Relaxed structures from a DFT study of tBuCOOH adsorbed on Ru(0001), with a quarter layer of O in hcp hollows (2×2)

They can include metastable forms and reference structures, such as a clean host or a free molecule. Learned potentials proposed many of the starting structures, and made any amorphous part.

A slab (C5H10O6Ru64), relaxed in r2SCAN+rVV10 with the first 32 atoms held:
85
Lattice="10.788 0 0 -5.394 9.3427 0 0 0 28" pbc="T T F"
Ru 0 1.557 5
Ru 2.697 1.557 5
Ru 5.394 1.557 5
Ru 8.091 1.557 5
Ru -1.349 3.893 5
Ru 1.349 3.893 5
Ru 4.045 3.893 5
Ru 6.743 3.893 5
Ru -2.697 6.229 5
Ru 0 6.229 5
Ru 2.697 6.229 5
Ru 5.394 6.229 5
Ru -4.045 8.564 5
Ru -1.349 8.564 5
Ru 1.349 8.564 5
Ru 4.045 8.564 5
Ru 1.349 0.779 7.126
Ru 4.045 0.779 7.126
Ru 6.743 0.779 7.126
Ru 9.44 0.779 7.126
Ru 0 3.114 7.126
Ru 2.697 3.114 7.126
Ru 5.394 3.114 7.126
Ru 8.091 3.114 7.126
Ru -1.349 5.45 7.126
Ru 1.349 5.45 7.126
Ru 4.045 5.45 7.126
Ru 6.743 5.45 7.126
Ru -2.697 7.786 7.126
Ru 0 7.786 7.126
Ru 2.697 7.786 7.126
Ru 5.394 7.786 7.126
Ru 0.007 1.555 9.216
Ru 5.401 1.554 9.212
Ru -2.689 6.223 9.215
Ru 2.703 6.223 9.216
Ru 2.704 1.529 9.269
Ru 8.093 1.529 9.268
Ru -1.319 3.903 9.272
Ru 1.323 3.907 9.268
Ru 4.074 3.903 9.273
Ru 6.718 3.906 9.27
Ru 0.005 6.197 9.274
Ru 5.399 6.207 9.271
Ru -4.019 8.574 9.268
Ru -1.372 8.578 9.271
Ru 1.376 8.574 9.274
Ru 4.023 8.576 9.266
Ru 1.444 0.74 11.348
Ru 9.356 0.745 11.343
Ru 2.693 3.113 11.266
Ru 8.095 3.113 11.266
Ru 0 7.783 11.269
Ru 5.396 7.798 11.301
Ru 3.971 0.737 11.362
Ru 6.827 0.731 11.364
Ru 0 3.197 11.371
Ru 5.394 3.203 11.362
Ru -1.261 5.398 11.367
Ru 1.272 5.403 11.367
Ru 4.125 5.39 11.354
Ru 6.673 5.394 11.351
Ru -2.683 7.877 11.355
Ru 2.686 7.875 11.355
O 0.007 1.524 12.542
O 5.401 1.552 12.494
O -2.693 6.23 12.486
O 2.708 6.23 12.492
O 5.394 7.591 13.402
H -0.094 0.602 13.869
C 5.247 8.121 14.508
H 4.944 5.391 14.621
O 10.604 0.067 14.713
H 2.974 6.877 15.107
H 6.561 5.809 15.191
C 5.501 5.834 15.449
C 5.03 7.26 15.733
C 3.507 7.271 15.975
H 3.149 8.279 16.185
H 5.342 5.221 16.337
H 3.284 6.636 16.835
H -3.945 7.879 16.765
C 5.766 7.848 16.939
H 5.424 8.858 17.162
H 5.581 7.218 17.811

A slab (C5H10O6Ru64), relaxed in r2SCAN+rVV10 with the first 32 atoms held:
85
Lattice="10.788 0 0 -5.394 9.3427 0 0 0 28" pbc="T T F"
Ru 0 1.557 5
Ru 2.697 1.557 5
Ru 5.394 1.557 5
Ru 8.091 1.557 5
Ru -1.349 3.893 5
Ru 1.349 3.893 5
Ru 4.045 3.893 5
Ru 6.743 3.893 5
Ru -2.697 6.229 5
Ru 0 6.229 5
Ru 2.697 6.229 5
Ru 5.394 6.229 5
Ru -4.045 8.564 5
Ru -1.349 8.564 5
Ru 1.349 8.564 5
Ru 4.045 8.564 5
Ru 1.349 0.779 7.126
Ru 4.045 0.779 7.126
Ru 6.743 0.779 7.126
Ru 9.44 0.779 7.126
Ru 0 3.114 7.126
Ru 2.697 3.114 7.126
Ru 5.394 3.114 7.126
Ru 8.091 3.114 7.126
Ru -1.349 5.45 7.126
Ru 1.349 5.45 7.126
Ru 4.045 5.45 7.126
Ru 6.743 5.45 7.126
Ru -2.697 7.786 7.126
Ru 0 7.786 7.126
Ru 2.697 7.786 7.126
Ru 5.394 7.786 7.126
Ru 0.009 1.552 9.216
Ru 5.399 1.553 9.216
Ru -2.691 6.227 9.216
Ru 2.704 6.225 9.212
Ru 2.701 1.527 9.272
Ru 8.095 1.53 9.269
Ru -1.324 3.903 9.268
Ru 1.327 3.909 9.264
Ru 4.072 3.905 9.273
Ru 6.725 3.903 9.269
Ru 0.005 6.2 9.274
Ru 5.397 6.199 9.273
Ru -4.017 8.576 9.271
Ru -1.375 8.579 9.271
Ru 1.375 8.575 9.275
Ru 4.021 8.576 9.265
Ru 9.368 0.721 11.346
Ru 2.693 3.112 11.266
Ru 8.1 3.108 11.302
Ru 0.015 3.205 11.341
Ru -0.002 7.787 11.269
Ru 5.395 7.79 11.266
Ru 1.429 0.733 11.373
Ru 3.965 0.735 11.366
Ru 6.823 0.717 11.358
Ru 5.382 3.202 11.352
Ru -1.255 5.411 11.357
Ru 1.274 5.406 11.363
Ru 4.131 5.401 11.363
Ru 6.661 5.417 11.351
Ru -2.699 7.876 11.367
Ru 2.698 7.872 11.363
O -0.02 1.568 12.542
O 5.405 1.553 12.487
O -2.687 6.22 12.492
O 2.702 6.225 12.494
O 7.932 3.221 13.404
H -0.756 2.146 13.864
C 8.492 3.129 14.502
H 6.339 4.837 14.603
O -1.157 2.523 14.703
H -2.143 5.73 15.057
H 5.842 3.252 15.201
C 6.427 4.143 15.441
C 7.887 3.792 15.718
C -2.084 5.082 15.934
H -1.037 4.856 16.14
H 5.996 4.615 16.325
H 7.459 1.944 16.786
H -2.499 5.621 16.789
C 8.007 2.876 16.939
H 9.046 2.635 17.156
H 7.579 3.382 17.806

A slab (C5H10O6Ru64), relaxed in r2SCAN+rVV10 with the first 32 atoms held:
85
Lattice="10.788 0 0 -5.394 9.3427 0 0 0 28" pbc="T T F"
Ru 0 1.557 5
Ru 2.697 1.557 5
Ru 5.394 1.557 5
Ru 8.091 1.557 5
Ru -1.349 3.893 5
Ru 1.349 3.893 5
Ru 4.045 3.893 5
Ru 6.743 3.893 5
Ru -2.697 6.229 5
Ru 0 6.229 5
Ru 2.697 6.229 5
Ru 5.394 6.229 5
Ru -4.045 8.564 5
Ru -1.349 8.564 5
Ru 1.349 8.564 5
Ru 4.045 8.564 5
Ru 1.349 0.779 7.126
Ru 4.045 0.779 7.126
Ru 6.743 0.779 7.126
Ru 9.44 0.779 7.126
Ru 0 3.114 7.126
Ru 2.697 3.114 7.126
Ru 5.394 3.114 7.126
Ru 8.091 3.114 7.126
Ru -1.349 5.45 7.126
Ru 1.349 5.45 7.126
Ru 4.045 5.45 7.126
Ru 6.743 5.45 7.126
Ru -2.697 7.786 7.126
Ru 0 7.786 7.126
Ru 2.697 7.786 7.126
Ru 5.394 7.786 7.126
Ru 0.005 1.553 9.216
Ru 5.402 1.552 9.216
Ru -2.69 6.225 9.212
Ru 2.703 6.227 9.215
Ru 2.701 1.53 9.27
Ru 8.095 1.527 9.271
Ru -1.321 3.905 9.273
Ru 1.331 3.903 9.269
Ru 4.07 3.903 9.269
Ru 6.721 3.909 9.264
Ru 0.003 6.199 9.273
Ru 5.399 6.2 9.274
Ru -4.019 8.575 9.275
Ru -1.373 8.576 9.265
Ru 1.377 8.576 9.271
Ru 4.02 8.579 9.271
Ru 3.974 0.721 11.346
Ru 2.707 3.108 11.303
Ru 8.087 3.112 11.266
Ru 5.409 3.205 11.341
Ru 0.001 7.79 11.266
Ru 5.392 7.787 11.269
Ru 1.429 0.718 11.358
Ru 6.823 0.733 11.372
Ru 9.359 0.735 11.366
Ru -0.012 3.202 11.353
Ru -1.263 5.401 11.363
Ru 1.267 5.417 11.351
Ru 4.139 5.411 11.356
Ru 6.668 5.406 11.363
Ru -2.696 7.872 11.363
Ru 2.695 7.877 11.366
O 0.011 1.553 12.487
O 5.375 1.568 12.541
O -2.692 6.225 12.494
O 2.707 6.22 12.491
O 2.548 3.226 13.41
H 4.651 2.156 13.863
C 3.122 3.153 14.502
H 0.951 4.84 14.606
O 4.261 2.548 14.699
H 3.256 5.771 14.978
H 0.487 3.267 15.258
C 1.066 4.171 15.46
C 2.537 3.844 15.713
C 3.344 5.149 15.871
H 4.399 4.94 16.055
H 0.65 4.662 16.341
H 2.946 5.707 16.721
H 2.159 2.025 16.848
C 2.697 2.969 16.958
H 3.744 2.747 17.158
H 2.283 3.496 17.819

A slab (C5H10O6Ru64), relaxed in r2SCAN+rVV10 with the first 32 atoms held:
85
Lattice="10.788 0 0 -5.394 9.3427 0 0 0 28" pbc="T T F"
Ru 0 1.557 5
Ru 2.697 1.557 5
Ru 5.394 1.557 5
Ru 8.091 1.557 5
Ru -1.349 3.893 5
Ru 1.349 3.893 5
Ru 4.045 3.893 5
Ru 6.743 3.893 5
Ru -2.697 6.229 5
Ru 0 6.229 5
Ru 2.697 6.229 5
Ru 5.394 6.229 5
Ru -4.045 8.564 5
Ru -1.349 8.564 5
Ru 1.349 8.564 5
Ru 4.045 8.564 5
Ru 1.349 0.779 7.126
Ru 4.045 0.779 7.126
Ru 6.743 0.779 7.126
Ru 9.44 0.779 7.126
Ru 0 3.114 7.126
Ru 2.697 3.114 7.126
Ru 5.394 3.114 7.126
Ru 8.091 3.114 7.126
Ru -1.349 5.45 7.126
Ru 1.349 5.45 7.126
Ru 4.045 5.45 7.126
Ru 6.743 5.45 7.126
Ru -2.697 7.786 7.126
Ru 0 7.786 7.126
Ru 2.697 7.786 7.126
Ru 5.394 7.786 7.126
Ru 0.005 1.553 9.216
Ru 5.403 1.553 9.215
Ru -2.69 6.224 9.212
Ru 2.705 6.226 9.216
Ru 2.702 1.531 9.268
Ru 8.097 1.527 9.271
Ru -1.323 3.905 9.269
Ru 1.327 3.907 9.268
Ru 4.066 3.9 9.272
Ru 6.719 3.908 9.269
Ru 0.005 6.2 9.274
Ru 5.399 6.199 9.273
Ru -4.018 8.571 9.268
Ru -1.372 8.578 9.27
Ru 1.378 8.575 9.274
Ru 4.021 8.58 9.268
Ru 1.429 0.715 11.343
Ru 2.686 3.109 11.304
Ru 8.094 3.111 11.266
Ru -0.012 3.205 11.347
Ru 0.001 7.788 11.269
Ru 5.394 7.79 11.266
Ru 3.974 0.721 11.353
Ru 6.831 0.73 11.367
Ru 9.368 0.737 11.371
Ru 5.408 3.202 11.35
Ru -1.265 5.401 11.363
Ru 1.265 5.415 11.357
Ru 4.138 5.411 11.355
Ru 6.666 5.406 11.362
Ru -2.698 7.872 11.363
Ru 2.7 7.877 11.366
O 0.03 1.569 12.541
O 5.394 1.552 12.49
O -2.689 6.226 12.494
O 2.703 6.22 12.486
O 2.878 3.172 13.413
H 0.905 1.877 13.865
C 2.555 2.668 14.494
H 5.173 3.519 14.558
O 1.459 1.986 14.694
H 4.657 1.087 14.954
H 4.139 4.788 15.219
C 4.565 3.803 15.418
C 3.475 2.769 15.69
C 4.105 1.372 15.853
H 3.345 0.618 16.057
H 5.217 3.876 16.29
H 4.805 1.398 16.691
H 2.197 4.114 16.83
C 2.672 3.138 16.942
H 1.901 2.398 17.151
H 3.349 3.186 17.797

A slab (C5H10O6Ru64), relaxed in rev-vdW-DF2 with the first 32 atoms held:
85
Lattice="10.8452 0 0 -5.4226 9.3922 0 0 0 28.1484" pbc="T T F"
Ru 0 1.565 5.027
Ru 2.711 1.565 5.027
Ru 5.423 1.565 5.027
Ru 8.134 1.565 5.027
Ru -1.356 3.914 5.027
Ru 1.356 3.914 5.027
Ru 4.066 3.914 5.027
Ru 6.779 3.914 5.027
Ru -2.711 6.262 5.027
Ru 0 6.262 5.027
Ru 2.711 6.262 5.027
Ru 5.423 6.262 5.027
Ru -4.066 8.609 5.027
Ru -1.356 8.609 5.027
Ru 1.356 8.609 5.027
Ru 4.066 8.609 5.027
Ru 1.356 0.783 7.164
Ru 4.066 0.783 7.164
Ru 6.779 0.783 7.164
Ru 9.49 0.783 7.164
Ru 0 3.131 7.164
Ru 2.711 3.131 7.164
Ru 5.423 3.131 7.164
Ru 8.134 3.131 7.164
Ru -1.356 5.479 7.164
Ru 1.356 5.479 7.164
Ru 4.066 5.479 7.164
Ru 6.779 5.479 7.164
Ru -2.711 7.827 7.164
Ru 0 7.827 7.164
Ru 2.711 7.827 7.164
Ru 5.423 7.827 7.164
Ru 2.714 1.537 9.318
Ru 8.137 1.541 9.317
Ru 0.008 1.561 9.266
Ru 5.427 1.561 9.266
Ru -1.334 3.923 9.317
Ru 1.335 3.928 9.311
Ru 4.092 3.925 9.32
Ru 6.763 3.923 9.318
Ru 0.003 6.235 9.32
Ru 5.425 6.234 9.319
Ru -2.706 6.26 9.266
Ru 2.717 6.258 9.263
Ru -4.041 8.621 9.318
Ru -1.38 8.624 9.317
Ru 1.38 8.62 9.321
Ru 4.044 8.62 9.312
Ru 2.707 3.128 11.328
Ru -0.003 7.828 11.331
Ru 5.423 7.832 11.328
Ru 1.433 0.738 11.432
Ru 3.987 0.741 11.425
Ru 6.856 0.721 11.417
Ru 9.42 0.726 11.402
Ru 8.144 3.124 11.37
Ru 0.015 3.22 11.401
Ru 5.408 3.216 11.411
Ru -1.264 5.442 11.416
Ru 1.283 5.437 11.421
Ru 4.15 5.431 11.422
Ru 6.697 5.449 11.41
Ru -2.715 7.916 11.425
Ru 2.711 7.911 11.421
O -0.022 1.578 12.608
O 5.433 1.56 12.554
O -2.702 6.254 12.557
O 2.716 6.258 12.561
O 7.968 3.219 13.477
H -0.789 2.078 13.943
C 8.469 3.008 14.597
H 6.03 4.286 14.737
O -1.242 2.379 14.801
H -2.696 5.606 15.142
H 5.846 2.635 15.369
C 6.266 3.628 15.586
C 7.779 3.554 15.836
C -2.498 4.981 16.026
H -1.413 4.956 16.205
H 5.771 4.028 16.483
H 7.722 1.661 16.928
H -2.982 5.443 16.898
C 8.084 2.69 17.065
H 9.16 2.651 17.276
H 7.573 3.118 17.94

A slab (C5H10O6Ru64), relaxed in vdW-DF2 with the first 32 atoms held:
85
Lattice="11.1785 0 0 -5.5893 9.6809 0 0 0 29.0136" pbc="T T F"
Ru 0 1.613 5.181
Ru 2.795 1.613 5.181
Ru 5.589 1.613 5.181
Ru 8.384 1.613 5.181
Ru -1.398 4.034 5.181
Ru 1.398 4.034 5.181
Ru 4.191 4.034 5.181
Ru 6.987 4.034 5.181
Ru -2.795 6.455 5.181
Ru 0 6.455 5.181
Ru 2.795 6.455 5.181
Ru 5.589 6.455 5.181
Ru -4.191 8.874 5.181
Ru -1.398 8.874 5.181
Ru 1.398 8.874 5.181
Ru 4.191 8.874 5.181
Ru 1.398 0.807 7.384
Ru 4.191 0.807 7.384
Ru 6.987 0.807 7.384
Ru 9.782 0.807 7.384
Ru 0 3.227 7.384
Ru 2.795 3.227 7.384
Ru 5.589 3.227 7.384
Ru 8.384 3.227 7.384
Ru -1.398 5.647 7.384
Ru 1.398 5.647 7.384
Ru 4.191 5.647 7.384
Ru 6.987 5.647 7.384
Ru -2.795 8.068 7.384
Ru 0 8.068 7.384
Ru 2.795 8.068 7.384
Ru 5.589 8.068 7.384
Ru 0.007 1.609 9.543
Ru 5.593 1.61 9.543
Ru -2.79 6.453 9.543
Ru 2.801 6.451 9.539
Ru 2.797 1.579 9.609
Ru 8.386 1.584 9.608
Ru -1.373 4.046 9.608
Ru 4.222 4.048 9.61
Ru 6.967 4.045 9.609
Ru 1.372 4.052 9.599
Ru 0.003 6.422 9.609
Ru 5.592 6.42 9.609
Ru -4.161 8.89 9.609
Ru -1.428 8.892 9.606
Ru 1.427 8.888 9.61
Ru 4.164 8.888 9.6
Ru 2.79 3.225 11.668
Ru 8.396 3.218 11.712
Ru -0.004 8.069 11.67
Ru 5.59 8.072 11.668
Ru 7.078 0.735 11.772
Ru 9.697 0.738 11.757
Ru 1.489 0.754 11.792
Ru 4.097 0.757 11.782
Ru 0.018 3.335 11.752
Ru 5.575 3.329 11.766
Ru -1.29 5.604 11.771
Ru 1.312 5.598 11.776
Ru 4.289 5.591 11.779
Ru 6.892 5.61 11.766
Ru -2.799 8.173 11.783
Ru 2.795 8.165 11.776
O -0.027 1.63 12.948
O 5.6 1.609 12.896
O -2.783 6.446 12.902
O 2.8 6.45 12.906
O 8.271 3.295 13.923
H -0.801 2.195 14.4
C 8.81 3.173 15.037
O -1.208 2.547 15.244
H 6.455 4.646 15.214
H -2.483 5.824 15.53
H 6.175 3.033 15.877
C 6.663 3.993 16.062
C 8.186 3.815 16.28
C -2.313 5.216 16.421
H -1.238 5.117 16.581
H 6.222 4.438 16.957
H -2.745 5.733 17.282
H 8.021 1.963 17.443
C 8.455 2.96 17.544
H 9.522 2.851 17.736
H 7.996 3.445 18.408
